Relaxed structures: Pm-3m BaZrO3(100) on I4/mmm Ba2SnO4(001)

1 cell of BaZrO3(100) on 1 of Ba2SnO4(001), with [001] along [010]; the film is strained by −1.2% and −1.2% in the plane and +0.8% along its normal. The learned potential PET-MAD placed the film on the substrate, for up to three pairs of terminations. DFT then relaxed up to 6 Å on each side of the interface, with the rest of the substrate held and the rest of the film rigid, and the same atoms of each slab alone.

The interface (11 Ba, 27 O, 3 Sn and 5 Zr atoms), relaxed in r2SCAN+rVV10:
46
Lattice="4.1438 0 0 0 4.1438 0 0 0 51.84" pbc="T T F"
O 4.139 0.004 6.702
Ba 2.072 2.072 6.799
O 2.069 0.001 8.743
Sn 4.14 0.001 8.741
O 4.142 2.074 8.744
Ba 2.067 2.071 10.686
O 4.143 0.005 10.81
O 2.072 2.072 13.306
Ba 0 0 13.431
O 2.072 0 15.377
O 0 2.072 15.377
Sn 2.072 2.072 15.377
Ba 0 0 17.323
O 2.072 2.072 17.448
O 0.003 4.142 19.941
Ba 2.074 2.07 20.084
O 0.004 2.07 22.027
Sn 0.003 4.142 21.995
O 2.074 4.142 22.027
Ba 2.075 2.071 24.069
O 0.003 4.142 24.053
O 0.004 2.07 26.172
Zr 0.004 4.142 26.161
O 2.076 4.142 26.171
Ba 2.076 2.07 28.267
O 0.003 4.142 28.265
O 0.003 2.07 30.378
Zr 0.003 4.142 30.377
O 2.076 4.142 30.378
Ba 2.076 2.071 32.486
O 0.004 4.143 32.486
O 0.004 2.071 34.6
Zr 0.004 4.143 34.6
O 2.076 4.143 34.6
Ba 2.076 2.071 36.715
O 0.004 4.143 36.715
O 0.004 2.071 38.829
Zr 0.004 4.143 38.829
O 2.076 4.143 38.829
Ba 2.075 2.07 40.912
O 0.004 4.142 40.931
O 4.143 2.068 43.068
Zr 0.003 4.141 43.09
O 2.073 4.135 43.068
Ba 2.081 2.072 45.016
O 4.14 4.138 45.145

The strained slab of Pm-3m BaZrO3(100) alone (5 Ba, 15 O and 5 Zr atoms), relaxed in r2SCAN+rVV10:
25
Lattice="4.1438 0 0 0 4.1438 0 0 0 32" pbc="T T F"
O 0.008 2.069 6.545
O 2.079 4.139 6.543
Zr 0.004 4.142 6.579
Ba 2.077 2.071 8.511
O 0.006 4.142 8.577
O 0.007 2.071 10.7
Zr 0.004 4.143 10.707
O 2.077 4.141 10.698
O 0.005 0 12.797
Ba 2.077 2.072 12.797
Zr 0.005 0 14.912
O 2.077 0 14.912
O 0.005 2.072 14.912
O 0.005 0 17.026
Ba 2.077 2.072 17.026
Zr 0.005 0 19.141
O 2.077 0 19.141
O 0.005 2.072 19.141
O 0.005 0 21.242
Ba 2.077 2.071 21.223
O 0 2.069 23.379
Zr 0.004 4.143 23.402
O 2.074 4.136 23.379
Ba 2.082 2.073 25.328
O 4.141 4.139 25.457

The interface (11 Ba, 27 O, 3 Sn and 5 Zr atoms), relaxed in r2SCAN+rVV10:
46
Lattice="4.1438 0 0 0 4.1438 0 0 0 51.84" pbc="T T F"
O 4.139 0.004 6.516
Ba 2.072 2.072 6.613
O 2.069 0.001 8.557
Sn 4.14 0.001 8.555
O 4.142 2.074 8.558
Ba 2.067 2.071 10.5
O 4.143 0.005 10.624
O 2.072 2.072 13.12
Ba 0 0 13.245
O 2.072 0 15.191
O 0 2.072 15.191
Sn 2.072 2.072 15.191
Ba 0 0 17.137
O 2.072 2.072 17.262
O 0 0 19.763
Ba 2.072 2.071 19.885
Sn 0 0 21.829
O 2.072 0 21.826
O 0 2.072 21.826
Ba 2.072 2.072 23.76
O 0 0 23.898
O 2.073 2.073 26.395
Ba 0.002 4.143 26.527
O 2.074 0 28.518
O 0.002 2.071 28.518
Zr 2.073 2.072 28.494
Ba 0 0.001 30.644
O 2.074 2.073 30.628
O 2.073 0.001 32.735
O 0.001 2.073 32.735
Zr 2.073 2.073 32.735
Ba 0.001 0.001 34.85
O 2.073 2.073 34.85
O 2.073 0.001 36.964
O 0.001 2.073 36.964
Zr 2.073 2.073 36.964
Ba 0.001 0.001 39.079
O 2.073 2.073 39.079
O 2.078 0 41.176
O 0.002 2.072 41.178
Zr 2.071 2.072 41.169
O 2.075 2.071 43.299
Ba 4.143 0 43.365
O 0.004 2.068 45.333
Zr 2.071 2.071 45.298
O 2.078 4.142 45.33

The strained slab of Pm-3m BaZrO3(100) alone (5 Ba, 15 O and 5 Zr atoms), relaxed in r2SCAN+rVV10:
25
Lattice="4.1438 0 0 0 4.1438 0 0 0 32" pbc="T T F"
O 2.079 2.075 6.543
Ba 4.137 0 6.672
O 2.077 0.002 8.626
O 0.002 2.072 8.626
Zr 2.071 2.074 8.598
Ba 4.142 0.004 10.78
O 2.075 2.074 10.755
O 2.073 0.003 12.86
O 0.001 2.075 12.86
Zr 2.073 2.075 12.86
Ba 0.001 0.003 14.974
O 2.073 2.075 14.974
O 2.073 0.003 17.089
O 0.001 2.075 17.089
Zr 2.073 2.075 17.089
Ba 0.001 0.003 19.203
O 2.073 2.075 19.203
O 2.078 0.003 21.3
O 0.002 2.074 21.303
Zr 2.071 2.074 21.294
O 2.075 2.073 23.424
Ba 4.143 0.002 23.49
Zr 2.07 2.074 25.423
O 2.078 0 25.455
O 0.004 2.071 25.458
